Relaxed structures from a DFT study of one Cu atom on free-standing monolayer 1H-WS2 with two neighbouring S vacancies in the upper face

They can include metastable forms and reference structures, such as a clean host or a free molecule. Learned potentials proposed many of the starting structures, and made any amorphous part.

A slab (CuS52W27, net moment 1 μB), relaxed in r2SCAN+rVV10:
80
Lattice="14.2655 8.2362 0 -14.2655 8.2362 0 0 0 17" pbc="T T F"
S -0.8 1.399 6.771
S 2.391 1.423 6.894
S -2.391 4.125 6.933
S 0.807 4.119 6.937
S -10.274 6.885 6.919
S 11.874 6.881 6.871
S 10.298 9.642 6.933
S 0.778 15.127 6.853
S -5.55 4.137 6.991
S 3.97 4.133 7.01
S 7.131 4.138 7.022
S -7.123 6.889 7.001
S -3.961 6.886 7.004
S -0.791 6.886 6.989
S 2.38 6.875 7.009
S 5.545 6.879 7.025
S 8.709 6.882 6.996
S -8.717 9.641 7.006
S -5.545 9.634 7.023
S -2.375 9.633 7.013
S 0.79 9.627 7.008
S 3.958 9.622 7.013
S 7.132 9.624 7.005
S -3.96 12.376 7.006
S -0.786 12.367 6.955
S 2.364 12.369 6.953
S 5.553 12.366 6.99
W 13.437 7.853 8.34
W -2.312 2.246 8.427
W 0.732 2.216 8.406
W -11.909 7.808 8.402
W 3.928 2.29 8.55
W -3.952 5.032 8.543
W -0.794 5.009 8.505
W -8.732 7.798 8.544
W 10.347 7.811 8.508
W 8.738 10.542 8.547
W -2.339 13.336 8.523
W 0.77 13.345 8.471
W 3.94 13.308 8.514
W 2.365 5.024 8.552
W 5.543 5.046 8.585
W -7.132 5.054 8.556
W 8.729 5.063 8.571
W -5.544 7.795 8.576
W -2.371 7.791 8.566
W 0.79 7.788 8.566
W 3.955 7.794 8.582
W 7.143 7.801 8.574
W -7.137 10.544 8.583
W 5.548 10.545 8.567
W -3.953 10.553 8.579
W -0.786 10.563 8.564
W 2.368 10.56 8.56
S -2.329 4.031 10.049
S 0.738 4.001 10.04
S 2.217 1.301 10.056
S -5.534 4.13 10.114
S 3.932 4.108 10.129
S 7.142 4.142 10.143
S -0.791 6.829 10.104
S -10.393 6.902 10.053
S -7.152 6.881 10.123
S -3.948 6.856 10.125
S 2.359 6.852 10.131
S 5.551 6.885 10.142
S 8.772 6.909 10.111
S 12.029 6.991 10.055
S -8.753 9.616 10.123
S -5.542 9.629 10.141
S -2.363 9.633 10.132
S 0.791 9.633 10.126
S 3.953 9.644 10.132
S 7.156 9.638 10.126
S 10.413 9.624 10.06
S -3.918 12.415 10.115
S 5.521 12.395 10.104
S -0.763 12.46 10.092
S 2.337 12.453 10.074
Cu 0.694 15.292 10.229

A slab (CuS52W27, net moment 1 μB), relaxed in r2SCAN+rVV10:
80
Lattice="14.2655 8.2362 0 -14.2655 8.2362 0 0 0 17" pbc="T T F"
Cu -11.855 7.783 6.267
S 0.718 15.068 7.342
S -0.818 1.362 7.36
S 2.388 1.45 7.432
S -2.399 4.107 7.527
S 0.791 4.132 7.503
S -10.244 6.839 7.477
S 11.889 6.874 7.464
S 10.3 9.624 7.532
S -0.791 12.332 7.523
S 2.357 12.33 7.511
S -5.551 4.116 7.587
S 3.977 4.128 7.587
S 7.14 4.125 7.612
S -7.117 6.869 7.588
S -3.964 6.866 7.599
S -0.8 6.874 7.577
S 2.382 6.861 7.591
S 5.555 6.861 7.615
S 8.722 6.867 7.593
S -8.707 9.627 7.579
S -5.542 9.615 7.613
S -2.381 9.611 7.599
S 0.787 9.598 7.584
S 3.966 9.595 7.594
S 7.14 9.601 7.6
S 5.559 12.332 7.57
S -3.958 12.359 7.59
W 13.498 7.805 8.922
W -2.307 2.228 9.021
W 0.731 2.212 8.951
W -11.99 7.793 8.957
W 0.771 13.341 9.005
W 3.932 2.269 9.114
W -7.142 5.035 9.144
W -3.956 5.015 9.14
W -0.8 4.998 9.09
W 2.363 5.005 9.126
W -8.738 7.792 9.115
W 0.789 7.768 9.148
W 10.363 7.799 9.101
W -0.784 10.541 9.141
W 2.366 10.534 9.128
W 8.74 10.523 9.145
W -2.328 13.314 9.096
W 3.923 13.271 9.074
W 5.546 5.028 9.172
W 8.739 5.046 9.163
W -5.548 7.777 9.167
W -2.375 7.776 9.158
W 3.958 7.773 9.168
W 7.15 7.781 9.169
W -7.139 10.526 9.166
W -3.95 10.538 9.167
W 5.548 10.523 9.153
S 2.18 1.262 10.598
S -2.327 4.017 10.643
S 0.738 3.976 10.61
S -10.456 6.893 10.584
S 12.082 6.978 10.62
S 2.312 12.445 10.629
S -5.544 4.114 10.707
S 3.925 4.079 10.703
S -3.953 6.841 10.72
S -0.79 6.814 10.693
S 2.359 6.828 10.712
S -7.173 6.867 10.706
S 5.552 6.864 10.733
S 8.787 6.89 10.704
S -8.769 9.595 10.701
S -5.545 9.615 10.729
S -2.358 9.623 10.721
S 0.794 9.618 10.704
S 3.946 9.627 10.714
S 7.153 9.619 10.721
S 10.423 9.606 10.658
S -7.122 12.359 10.73
S -3.902 12.402 10.701
S 5.5 12.381 10.683
S -0.735 12.461 10.653

A slab (CuS52W27, net moment 1 μB), relaxed in r2SCAN+rVV10:
80
Lattice="14.2655 8.2362 0 -14.2655 8.2362 0 0 0 17" pbc="T T F"
Cu 11.776 8.705 6.198
S -0.815 1.386 7.397
S 0.776 15.094 7.442
S -11.855 9.601 7.531
S -2.344 15.107 7.518
S -5.568 4.137 7.639
S -2.397 4.14 7.562
S 0.814 4.108 7.577
S -10.29 6.872 7.576
S -0.792 6.874 7.638
S 8.714 6.857 7.645
S 10.251 9.634 7.562
S -0.765 12.347 7.609
S 2.355 12.347 7.6
S 5.548 12.347 7.638
S 3.973 4.104 7.665
S -7.136 6.879 7.66
S -3.97 6.878 7.658
S 2.383 6.857 7.66
S 5.544 6.853 7.682
S -8.717 9.62 7.668
S -5.549 9.617 7.685
S -2.375 9.616 7.667
S 0.79 9.604 7.659
S 3.951 9.601 7.666
S 7.108 9.602 7.655
S -7.131 12.352 7.684
S -3.954 12.353 7.659
W 0.758 2.165 9.019
W -2.351 2.255 9.044
W 13.532 7.839 8.989
W -0.796 4.99 9.143
W -11.966 7.733 9.051
W 10.352 7.803 9.144
W 0.803 13.371 9.106
W -7.146 5.041 9.209
W -3.959 5.019 9.187
W 2.367 5.002 9.197
W 5.543 5.021 9.243
W -8.747 7.781 9.205
W -5.552 7.778 9.235
W -2.372 7.775 9.219
W 0.791 7.768 9.217
W 3.954 7.773 9.237
W 7.145 7.78 9.224
W -10.345 10.49 9.202
W -7.14 10.524 9.246
W -3.95 10.536 9.235
W -0.779 10.543 9.214
W 2.362 10.541 9.212
W 5.536 10.527 9.219
W 8.708 10.537 9.191
W -5.525 13.28 9.226
W -2.321 13.306 9.167
W 3.934 13.287 9.159
S -2.333 4.01 10.686
S 0.741 3.954 10.663
S -10.433 6.874 10.701
S 12.085 6.989 10.659
S -12.089 9.472 10.683
S 10.4 9.617 10.691
S -0.731 12.46 10.724
S 2.329 12.451 10.721
S -5.543 4.116 10.762
S 3.922 4.077 10.78
S 7.147 4.126 10.801
S -3.951 6.836 10.777
S -0.79 6.803 10.751
S 2.358 6.827 10.783
S -7.165 6.864 10.781
S 5.554 6.864 10.797
S 8.791 6.897 10.756
S -8.767 9.594 10.785
S -5.541 9.612 10.802
S -2.357 9.618 10.787
S 0.791 9.614 10.78
S 3.945 9.626 10.786
S 7.146 9.621 10.778
S -3.899 12.403 10.768
S 5.51 12.379 10.757

A slab (CuS52W27, net moment 1 μB), relaxed in r2SCAN+rVV10:
80
Lattice="14.2655 8.2362 0 -14.2655 8.2362 0 0 0 17" pbc="T T F"
Cu 13.449 7.766 6.238
S -0.8 1.43 7.365
S 0.836 15.066 7.37
S 2.419 1.396 7.473
S 0.818 4.129 7.529
S 11.842 6.838 7.468
S -10.281 6.881 7.529
S 10.29 9.629 7.548
S -0.782 12.334 7.548
S -5.556 4.122 7.613
S -2.399 4.114 7.551
S 3.978 4.119 7.62
S 7.132 4.118 7.643
S -7.129 6.87 7.622
S -3.969 6.866 7.627
S -0.795 6.87 7.602
S 2.385 6.864 7.621
S 5.546 6.861 7.645
S 8.702 6.863 7.613
S -8.71 9.622 7.62
S -5.551 9.609 7.645
S -2.382 9.607 7.625
S 0.791 9.601 7.613
S 3.961 9.603 7.627
S 7.128 9.607 7.625
S -3.971 12.342 7.614
S 2.362 12.338 7.551
S 5.552 12.349 7.602
W 13.492 7.794 8.945
W -2.32 2.222 9.038
W 0.768 2.209 8.975
W -11.967 7.795 8.977
W 0.766 13.351 9.04
W -0.791 4.99 9.111
W 10.348 7.801 9.114
W -2.335 13.299 9.114
W 3.926 13.293 9.111
W 3.927 2.268 9.151
W -7.142 5.036 9.176
W -3.956 5.014 9.165
W 2.369 5.01 9.158
W 5.544 5.028 9.203
W 8.733 5.043 9.187
W -8.743 7.783 9.158
W -5.551 7.774 9.199
W -2.374 7.771 9.183
W 0.79 7.769 9.176
W 3.956 7.779 9.199
W 7.142 7.783 9.194
W -7.14 10.524 9.203
W -3.954 10.531 9.194
W -0.784 10.54 9.165
W 2.363 10.541 9.165
W 5.543 10.532 9.183
W 8.735 10.523 9.165
S 2.189 1.264 10.635
S 0.746 3.972 10.635
S -10.451 6.896 10.636
S 12.073 6.972 10.626
S -2.323 4.008 10.661
S -5.54 4.11 10.734
S 3.926 4.083 10.739
S -3.95 6.837 10.747
S -0.789 6.806 10.715
S 2.359 6.833 10.743
S -7.169 6.863 10.743
S 8.782 6.891 10.725
S -8.767 9.596 10.738
S -2.357 9.618 10.745
S 0.789 9.619 10.734
S 3.946 9.634 10.746
S 7.151 9.623 10.745
S 10.417 9.6 10.676
S -3.906 12.398 10.724
S 5.5 12.387 10.716
S -0.743 12.458 10.676
S 2.31 12.457 10.662
S 7.144 4.125 10.761
S 5.55 6.867 10.762
S -5.544 9.61 10.762

A slab (CuS52W27, net moment 1 μB), relaxed in r2SCAN+rVV10:
80
Lattice="14.2655 8.2362 0 -14.2655 8.2362 0 0 0 17" pbc="T T F"
Cu 0.847 0.491 6.198
S -0.828 1.362 7.415
S 0.763 15.077 7.418
S 2.428 1.401 7.503
S 11.894 6.869 7.531
S -2.406 4.114 7.59
S 0.802 4.123 7.565
S -10.292 6.869 7.565
S -0.799 6.871 7.642
S 10.284 9.623 7.596
S -0.788 12.334 7.598
S 2.358 12.334 7.592
S 5.55 12.345 7.642
S -5.559 4.12 7.654
S 3.983 4.128 7.657
S 7.141 4.123 7.684
S -7.132 6.871 7.66
S -3.972 6.869 7.665
S 2.383 6.861 7.66
S 5.554 6.864 7.684
S 8.721 6.866 7.66
S -8.699 9.622 7.657
S -5.544 9.616 7.685
S -2.381 9.61 7.668
S 0.788 9.599 7.655
S 3.962 9.599 7.666
S 7.13 9.606 7.667
S -3.958 12.357 7.661
W 0.754 2.205 9.014
W -11.975 7.783 9.016
W 13.491 7.794 8.994
W -2.331 2.232 9.082
W 0.769 13.341 9.085
W 3.944 2.277 9.19
W -7.146 5.037 9.215
W -3.961 5.018 9.203
W -0.798 4.99 9.151
W 2.365 5.003 9.192
W 5.548 5.031 9.242
W 8.739 5.046 9.233
W -8.75 7.783 9.193
W -5.553 7.777 9.237
W -2.376 7.773 9.224
W 0.789 7.766 9.216
W 3.957 7.775 9.238
W 7.148 7.784 9.237
W 10.363 7.8 9.166
W -7.135 10.526 9.242
W -3.95 10.536 9.237
W -0.785 10.538 9.211
W 2.364 10.535 9.205
W 5.542 10.529 9.224
W 8.732 10.524 9.21
W -2.33 13.313 9.167
W 3.923 13.287 9.151
S 2.196 1.267 10.664
S -2.332 4.014 10.703
S 0.74 3.963 10.669
S -10.46 6.894 10.672
S 12.081 6.977 10.692
S 10.417 9.608 10.723
S 2.311 12.447 10.705
S -0.736 12.456 10.724
S -5.545 4.115 10.774
S 3.928 4.084 10.776
S 7.145 4.126 10.802
S -3.955 6.84 10.786
S -0.791 6.806 10.756
S 2.358 6.826 10.779
S -7.175 6.866 10.779
S 5.553 6.867 10.802
S 8.787 6.893 10.772
S -8.764 9.597 10.776
S -5.542 9.612 10.802
S -2.358 9.617 10.789
S 0.791 9.613 10.775
S 3.946 9.628 10.786
S 7.149 9.622 10.789
S -3.903 12.401 10.772
S 5.499 12.385 10.756
